Relaxed crystal structures

Tb2OSeF2 (P63/m), relaxed in r2SCAN:
{"group": "P6_3/m", "cell": {"a": 13.37, "c": 3.74}, "sites": [["Tb", "6h", 0.0553, 0.2887, 0.25], ["Tb", "6h", 0.1171, 0.603, 0.25], ["O", "6h", 0.4267, 0.0144, 0.25], ["Se", "6h", 0.487, 0.2811, 0.25], ["F", "6h", 0.0664, 0.7521, 0.25], ["F", "6h", 0.2076, 0.1062, 0.25]]}

La2OSeF2 (P63/m), relaxed in r2SCAN:
{"group": "P6_3/m", "cell": {"a": 14.088, "c": 3.992}, "sites": [["La", "6h", 0.0536, 0.2894, 0.25], ["La", "6h", 0.1195, 0.6035, 0.25], ["O", "6h", 0.4286, 0.0156, 0.25], ["Se", "6h", 0.4852, 0.282, 0.25], ["F", "6h", 0.068, 0.752, 0.25], ["F", "6h", 0.2114, 0.1098, 0.25]]}

Rb6OSeF2 (R-3), relaxed in r2SCAN:
{"group": "R-3", "cell": {"a": 7.082, "c": 23.912}, "sites": [["Rb", "18f", 0.3205, -0.012, 0.0625], ["O", "3a", 0, 0, 0], ["Se", "3b", 0, 0, 0.5], ["F", "6c", 0, 0, 0.3252]]}

Ba6OSe2F6 (P-31m), relaxed in r2SCAN:
{"group": "P-31m", "cell": {"a": 7.675, "c": 7.207}, "sites": [["Ba", "6k", 0.3106, 0, 0.2507], ["O", "1a", 0, 0, 0], ["Se", "2c", "1/3", "2/3", 0], ["F", "6k", 0.3328, 0, 0.6194]]}

BaCuSeF (P4/nmm), relaxed in r2SCAN:
{"group": "P4/nmm", "origin": 2, "cell": {"a": 4.221, "c": 9.171}, "sites": [["Ba", "2c", 0.25, 0.25, 0.1711], ["Cu", "2b", 0.75, 0.25, 0.5], ["Se", "2c", 0.25, 0.25, 0.6516], ["F", "2a", 0.75, 0.25, 0]]}

Ba3LaCu4OSe4F3 (P-1), relaxed in r2SCAN:
{"group": "P-1", "cell": {"a": 5.96, "b": 11.819, "c": 9.044, "alpha": 89.68, "beta": 89.9, "gamma": 90.24}, "sites": [["La", "2i", 0.9778, 0.8641, 0.1546], ["Ba", "2i", 0.4864, 0.1283, 0.1639], ["Ba", "2i", 0.0079, 0.3695, 0.1651], ["Ba", "2i", 0.5105, 0.6248, 0.172], ["O", "2i", 0.7702, 0.762, 0.0183], ["F", "2i", 0.7526, 0.2443, -0.0131], ["F", "2i", 0.2265, -0.0082, -0.0002], ["F", "2i", 0.2497, 0.5045, 0.0002], ["Cu", "2i", 0.2637, 0.0018, 0.4999], ["Cu", "2i", 0.2356, 0.2368, 0.5038], ["Cu", "2i", 0.7636, 0.238, 0.5024], ["Cu", "2i", 0.2582, 0.4999, 0.4998], ["Se", "2i", 0.0046, 0.8858, 0.6596], ["Se", "2i", 0.5013, 0.1235, 0.6628], ["Se", "2i", -0.0027, 0.372, 0.6501], ["Se", "2i", 0.4998, 0.6321, 0.6474]]}

Ba4Cu2OSe2F4 (P-4m2), relaxed in r2SCAN:
{"group": "P-4m2", "cell": {"a": 4.22, "c": 15.55}, "sites": [["O", "1a", 0, 0, 0], ["Ba", "2g", 0, 0.5, 0.1016], ["Ba", "2g", 0, 0.5, 0.6941], ["F", "2e", 0, 0, 0.2105], ["F", "2f", 0.5, 0.5, 0.1971], ["Se", "2g", 0, 0.5, 0.4105], ["Cu", "1c", 0.5, 0.5, 0.5], ["Cu", "1d", 0, 0, 0.5]]}

Ba21OSe6S8F12 (P-31m), relaxed in r2SCAN:
{"group": "P-31m", "cell": {"a": 7.79, "c": 25.907}, "sites": [["O", "1a", 0, 0, 0], ["S", "2c", "1/3", "2/3", 0], ["Ba", "6k", 0.3123, 0, 0.0659], ["S", "6k", 0.6643, 0, 0.1385], ["Ba", "2e", 0, 0, 0.2118], ["Ba", "4h", "1/3", "2/3", 0.21], ["Se", "6k", 0.3335, 0, 0.2874], ["Ba", "6k", 0.6665, 0, 0.3642], ["F", "2e", 0, 0, 0.3978], ["F", "4h", "1/3", "2/3", 0.3978], ["F", "6k", 0.6666, 0, 0.4672], ["Ba", "1b", 0, 0, 0.5], ["Ba", "2d", "1/3", "2/3", 0.5]]}

Ba21OSe6S8F12 (P31m), relaxed in r2SCAN:
{"group": "P31m", "cell": {"a": 7.802, "c": 25.843}, "sites": [["O", "1a", 0, 0, 0.0046], ["S", "2b", "1/3", "2/3", 0.0002], ["Ba", "3c", 0.3116, 0, 0.0668], ["F", "3c", 0.6638, 0, 0.1004], ["F", "3c", 0.3291, 0, 0.1695], ["Ba", "3c", 0.6645, 0, 0.2024], ["F", "1a", 0, 0, 0.2352], ["F", "2b", "1/3", "2/3", 0.2353], ["F", "3c", 0.6661, 0, 0.3048], ["Ba", "1a", 0, 0, 0.338], ["Ba", "2b", "1/3", "2/3", 0.3384], ["S", "3c", 0.3332, 0, 0.4103], ["Ba", "3c", 0.6668, 0, 0.4824], ["Se", "1a", 0, 0, 0.5595], ["Se", "2b", "1/3", "2/3", 0.5595], ["Ba", "3c", 0.3335, 0, 0.6365], ["S", "3c", 0.6672, 0, 0.7088], ["Ba", "1a", 0, 0, 0.7808], ["Ba", "2b", "1/3", "2/3", 0.7813], ["Se", "3c", 0.3372, 0, 0.8582], ["Ba", "3c", 0.6858, 0, 0.9354]]}

Ba21OSe6S8F12 (Cm), relaxed in r2SCAN:
{"group": "Cm", "cell": {"a": 7.819, "b": 13.52, "c": 26.046, "beta": 89.86}, "sites": [["F", "2a", 0.01, 0, 0.992], ["S", "4b", 0.0154, 0.3308, 0.0143], ["Ba", "2a", 0.3904, 0, 0.0912], ["Ba", "4b", 0.8415, 0.1634, 0.0906], ["O", "2a", 0.6989, 0, 0.1166], ["F", "4b", 0.6832, 0.3374, 0.1179], ["F", "2a", 0.3544, 0, 0.1908], ["F", "4b", 0.8573, 0.1724, 0.1899], ["Ba", "2a", 0.6921, 0, 0.2177], ["Ba", "4b", 0.6885, 0.3343, 0.2216], ["F", "2a", 0.0222, 0, 0.2533], ["F", "4b", 0.0227, 0.3331, 0.2533], ["F", "2a", 0.6895, 0, 0.3228], ["F", "4b", 0.6886, 0.3337, 0.3227], ["Ba", "2a", 0.0201, 0, 0.3552], ["Ba", "4b", 0.0228, 0.3343, 0.3548], ["S", "2a", 0.3543, 0, 0.4271], ["S", "4b", 0.8546, 0.1669, 0.4271], ["Ba", "2a", 0.6871, 0, 0.4978], ["Ba", "4b", 0.6871, 0.3333, 0.4977], ["Se", "2a", 0.0197, 0, 0.5748], ["Se", "4b", 0.0197, 0.3333, 0.5748], ["Ba", "2a", 0.3523, 0, 0.6504], ["Ba", "4b", 0.8522, 0.1667, 0.6504], ["S", "2a", 0.6854, 0, 0.7229], ["S", "4b", 0.6846, 0.3336, 0.7229], ["Ba", "2a", 0.0174, 0, 0.7938], ["Ba", "4b", 0.0175, 0.3333, 0.7938], ["Se", "2a", 0.3535, 0, 0.8707], ["Se", "4b", 0.8483, 0.1683, 0.8708], ["Ba", "2a", 0.6912, 0, 0.9465], ["Ba", "4b", 0.6786, 0.338, 0.9466]]}
